Relaxed surfaces of InGaO2 (R32)

Miller indices refer to the conventional cell with roughly a = 5.5 Å, c = 14.5 Å. A slab's termination, or an adsorbate's site, needn't be the most stable one. Unless it was free, the lattice is the bulk crystal's, which may come from another functional.

A (0001) slab (12 Ga, 12 In and 24 O atoms), relaxed in r2SCAN+rVV10 with the first 16 atoms held:
48
Lattice="5.2967 0 0 0 9.1742 0 0 0 27.5453" pbc="T T F"
In 0 3.058 11.966
In 2.648 7.645 11.966
O 0 0 12.607
O 2.648 4.587 12.607
In 2.648 1.529 13.248
In 0 6.116 13.248
Ga 0 0 14.429
Ga 2.648 4.587 14.429
O 3.523 0.014 15.004
O 0.899 1.529 15.004
O 3.523 3.044 15.004
O 0.875 4.601 15.004
O 3.548 6.116 15.004
O 0.875 7.631 15.004
Ga 0 3.058 15.58
Ga 2.648 7.645 15.58
In 3.55 0.998 6.555
In 4.445 5.309 6.557
O 0.526 6.189 7.932
O 2.288 1.886 8.023
In 2.365 7.429 8.249
In 0.339 2.869 8.369
Ga 0.03 6.049 9.696
Ga 2.674 1.524 9.785
O 3.496 6.025 9.997
O 0.91 4.461 10.184
O 0.919 7.631 10.214
O 3.547 9.13 10.174
O 0.844 1.529 10.258
O 3.6 3.016 10.357
Ga 2.673 4.549 10.787
Ga 5.286 9.142 10.79
In 2.64 1.533 16.689
In 0.006 6.113 16.698
O 0.012 3.055 17.37
O 2.639 7.632 17.37
In 2.651 4.587 18.249
In 0 9.172 18.25
Ga 0.002 3.057 19.21
Ga 2.648 7.644 19.21
Ga 2.65 1.528 19.545
Ga 0 6.115 19.56
O 3.535 9.152 19.749
O 0.865 1.534 19.751
O 3.549 3.071 19.75
O 0.889 4.566 19.751
O 3.511 6.122 19.754
O 0.899 7.658 19.755

A (10-11) slab (6 Ga, 6 In and 12 O atoms), relaxed in r2SCAN+rVV10 with the first 8 atoms held:
24
Lattice="5.2967 0 0 -2.6484 5.0334 0 0 0 26.5414" pbc="T T F"
O 3.523 2.28 11.54
Ga 0 1.736 11.729
O 0 0 12.282
Ga 2.648 3.297 12.836
O 0.875 2.753 13.024
In 0 4.887 13.934
O 3.548 3.213 14.467
In 0 1.54 15.001
O 1.014 0.46 7.406
Ga 2.683 0.038 7.81
O 0.739 3.434 7.785
O 3.636 1.504 8.348
Ga 0.169 1.761 8.355
In 2.647 3.496 9.287
O 0.909 1.822 10.113
In 2.545 0.214 10.824
O 0.876 3.661 15.895
Ga 2.682 3.205 16.142
O 3.042 1.557 16.928
Ga 0.021 4.755 17.205
O -1.769 4.41 17.257
In -0.284 1.182 18.411
O 1.024 4.576 18.715
In 2.083 2.86 19.568

A (10-17) slab (24 Ga, 24 In and 48 O atoms), relaxed in r2SCAN+rVV10 with the first 34 atoms held:
96
Lattice="10.5934 0 0 -2.6484 11.7284 0 0 0 25.5935" pbc="T T F"
O -1.749 11.313 10.921
O 3.548 11.313 10.921
In 0 4.489 11.194
In 5.297 4.489 11.194
O 3.523 0.967 11.541
O 8.82 0.967 11.541
Ga 2.648 2.611 11.647
Ga 7.945 2.611 11.647
O 0 7.542 11.859
O 5.297 7.542 11.859
Ga 0 0.745 12.071
Ga 5.297 0.745 12.071
O 0.875 2.389 12.177
O 6.171 2.389 12.177
In 0 10.595 12.524
In 5.297 10.595 12.524
O 3.548 3.771 12.797
O 8.844 3.771 12.797
In 2.648 8.676 13.069
In 7.945 8.676 13.069
O 0.875 5.153 13.416
O 6.171 5.153 13.416
Ga 0 6.797 13.522
Ga 5.297 6.797 13.522
O 0 0 13.735
O 5.297 0 13.735
Ga 2.648 4.931 13.947
Ga 7.945 4.931 13.947
O 3.523 6.575 14.053
O 8.82 6.575 14.053
In 0 3.053 14.4
In 5.297 3.053 14.4
O 0.899 7.957 14.672
O 6.196 7.957 14.672
In -1.449 11.205 6.819
In 5.229 0.729 7.221
In 0.631 2.528 7.235
In 2.57 8.314 7.241
O 6.482 4.265 7.658
O 9.228 2.604 7.955
O 1.138 4.576 7.97
O 3.778 5.623 8.037
O 2.468 10.442 8.029
O 7.497 11.254 8.302
In 8.271 0.641 8.43
Ga 8.079 3.932 8.444
Ga 5.528 5.555 8.383
O 8.843 5.667 8.437
Ga -0.001 5.8 8.647
Ga 2.676 4.626 9.03
O 6.183 7.134 9.041
O 0.825 7.372 9.089
In 2.641 0.333 9.425
O -1.818 8.697 9.637
O 3.505 8.474 9.688
Ga 2.68 10.163 9.805
Ga 7.769 10.23 9.79
O 2.72 3.033 9.878
O 7.684 3.67 10.228
Ga 5.289 8.264 10.18
Ga -0.129 8.479 10.252
In 7.945 6.614 10.402
O 0.873 10.035 10.399
O 6.096 9.883 10.488
In 2.479 6.823 10.764
In 7.864 0.717 14.92
In 2.641 1.078 15.045
O 3.5 9.363 14.971
O -1.822 9.302 15.243
Ga 2.543 10.873 15.349
O 2.484 3.871 15.374
Ga 7.95 10.946 15.404
O 8.136 4.461 15.697
Ga 5.172 9.075 15.712
Ga -0.033 9.076 15.777
O 6.169 10.675 15.946
O 0.833 10.731 15.954
In 7.892 7.196 16.321
O 6.143 0.177 16.566
O 0.935 0.338 16.572
Ga 7.992 2.984 16.691
Ga 5.341 1.783 16.951
O 3.578 1.906 17.122
Ga 0.273 1.99 17.128
Ga 2.833 3.672 17.174
In 3.08 7.073 17.32
O 4.803 8.526 17.402
O 9.121 1.883 17.513
O -0.25 8.769 17.561
O 6.445 3.002 17.682
O 3.947 5.024 17.69
O 1.222 3.26 17.904
In 0.017 10.905 18.303
In 0.008 6.78 18.386
In 5.174 10.55 18.392
In 5.892 5.054 18.653

A (0001) slab with C added as an adsorbate (1 C, 8 Ga, 8 In and 16 O atoms), relaxed in RPBE with the first 19 atoms held:
33
Lattice="5.5131 0 0 0 9.549 0 0 0 24.2497" pbc="T T F"
In 0.651 7.122 5.909
In 1.926 1.522 6.038
O 0.464 9.301 6.167
Ga 5.469 9.492 7.96
O 0.817 1.612 8.348
O 3.72 3.252 8.429
O 3.645 9.473 8.373
O 3.693 6.382 8.529
O 0.933 4.786 8.568
O 0.89 7.898 8.615
Ga 2.779 4.783 8.832
Ga 0 3.183 9.006
Ga 2.757 7.958 9.006
In 2.757 1.592 10.177
In 0 6.366 10.177
O 0 3.183 10.875
O 2.757 7.958 10.875
In 0 0 11.573
In 2.757 4.775 11.573
Ga 0.08 3.117 12.7
Ga 2.612 8.105 12.694
O 0.97 1.567 13.197
O 3.751 3.2 13.194
O 3.495 6.438 13.224
O 1.14 4.618 13.326
O 0.922 7.834 13.435
O 3.472 9.49 13.65
Ga 2.67 1.631 13.967
Ga 0.325 6.186 13.999
C 3.881 6.363 14.585
In 3.261 4.273 15.179
O 2.711 2.378 15.667
In 4.24 8.523 15.797

A (0001) slab with C added as an adsorbate (1 C, 8 Ga, 8 In and 16 O atoms), relaxed in RPBE with the first 19 atoms held:
33
Lattice="5.5131 0 0 0 9.549 0 0 0 24.2497" pbc="T T F"
In 0.651 7.122 5.909
In 1.926 1.522 6.038
O 0.464 9.301 6.167
Ga 5.469 9.492 7.96
O 0.817 1.612 8.348
O 3.72 3.252 8.429
O 3.645 9.473 8.373
O 3.693 6.382 8.529
O 0.933 4.786 8.568
O 0.89 7.898 8.615
Ga 2.779 4.783 8.832
Ga 0 3.183 9.006
Ga 2.757 7.958 9.006
In 2.757 1.592 10.177
In 0 6.366 10.177
O 0 3.183 10.875
O 2.757 7.958 10.875
In 0 0 11.573
In 2.757 4.775 11.573
Ga 5.467 3.172 12.718
Ga 2.614 7.79 12.741
Ga 0.243 6.486 12.971
O 3.598 3.156 13.127
O 3.84 6.351 13.134
O 0.94 4.708 13.215
O 0.807 1.599 13.284
O 3.342 9.375 13.515
Ga 2.614 1.577 13.76
O 3.019 1.806 15.578
In 3.255 4.028 15.701
In 4.169 9.468 15.899
C 0.522 5.336 19.057
O 0.593 6.305 19.652

A (0001) slab with C added as an adsorbate (1 C, 8 Ga, 8 In and 16 O atoms), relaxed in RPBE with the first 19 atoms held:
33
Lattice="5.5131 0 0 0 9.549 0 0 0 24.2497" pbc="T T F"
In 0.651 7.122 5.909
In 1.926 1.522 6.038
O 0.464 9.301 6.167
Ga 5.469 9.492 7.96
O 0.817 1.612 8.348
O 3.72 3.252 8.429
O 3.645 9.473 8.373
O 3.693 6.382 8.529
O 0.933 4.786 8.568
O 0.89 7.898 8.615
Ga 2.779 4.783 8.832
Ga 0 3.183 9.006
Ga 2.757 7.958 9.006
In 2.757 1.592 10.177
In 0 6.366 10.177
O 0 3.183 10.875
O 2.757 7.958 10.875
In 0 0 11.573
In 2.757 4.775 11.573
Ga 2.741 7.86 12.669
Ga 0.126 3.164 12.783
O 3.731 6.2 12.992
O 1.133 1.681 13.276
O 3.688 9.364 13.338
O 1.088 7.813 13.514
O 3.819 3.158 13.588
O 1.046 4.755 13.556
Ga 2.835 1.448 14.03
Ga 0.001 6.406 14.034
In 3.035 4.998 14.812
In 3.683 8.508 15.601
O 3.023 0.867 15.8
C 4.495 6.442 15.851

A (0001) slab with C added as an adsorbate (1 C, 8 Ga, 8 In and 16 O atoms), relaxed in RPBE with the first 19 atoms held:
33
Lattice="5.5131 0 0 0 9.549 0 0 0 24.2497" pbc="T T F"
In 0.651 7.122 5.909
In 1.926 1.522 6.038
O 0.464 9.301 6.167
Ga 5.469 9.492 7.96
O 0.817 1.612 8.348
O 3.72 3.252 8.429
O 3.645 9.473 8.373
O 3.693 6.382 8.529
O 0.933 4.786 8.568
O 0.89 7.898 8.615
Ga 2.779 4.783 8.832
Ga 0 3.183 9.006
Ga 2.757 7.958 9.006
In 2.757 1.592 10.177
In 0 6.366 10.177
O 0 3.183 10.875
O 2.757 7.958 10.875
In 0 0 11.573
In 2.757 4.775 11.573
Ga 0.017 3.186 12.754
Ga 2.759 7.99 12.751
Ga 0.018 6.382 12.876
Ga 2.753 1.636 12.962
O 0.928 4.774 13.344
O 3.739 3.248 13.423
O 3.685 6.416 13.357
O 0.918 1.696 13.522
O 0.986 7.899 13.462
O 3.593 9.535 13.495
In 5.506 0.009 15.144
In 2.783 4.825 15.119
O 2.898 1.735 18.913
C 2.09 1.361 19.623

A (0001) slab (8 Ga, 8 In and 16 O atoms), relaxed in RPBE with the first 19 atoms held:
32
Lattice="5.5131 0 0 0 9.549 0 0 0 24.2497" pbc="T T F"
In 0.651 7.122 5.909
In 1.926 1.522 6.038
O 0.464 9.301 6.167
Ga 5.469 9.492 7.96
O 0.817 1.612 8.348
O 3.72 3.252 8.429
O 3.645 9.473 8.373
O 3.693 6.382 8.529
O 0.933 4.786 8.568
O 0.89 7.898 8.615
Ga 2.779 4.783 8.832
Ga 0 3.183 9.006
Ga 2.757 7.958 9.006
In 2.757 1.592 10.177
In 0 6.366 10.177
O 0 3.183 10.875
O 2.757 7.958 10.875
In 0 0 11.573
In 2.757 4.775 11.573
Ga 5.489 3.152 12.712
Ga 2.73 7.963 12.733
Ga 0.003 6.338 12.921
O 3.626 3.225 13.121
O 0.907 4.734 13.215
O 3.666 6.351 13.172
O 0.939 7.876 13.313
O 0.866 1.642 13.351
O 3.549 9.521 13.41
Ga 2.686 1.64 13.782
O 3.175 1.839 15.579
In 4.603 0.049 15.735
In 3.369 4.021 15.823
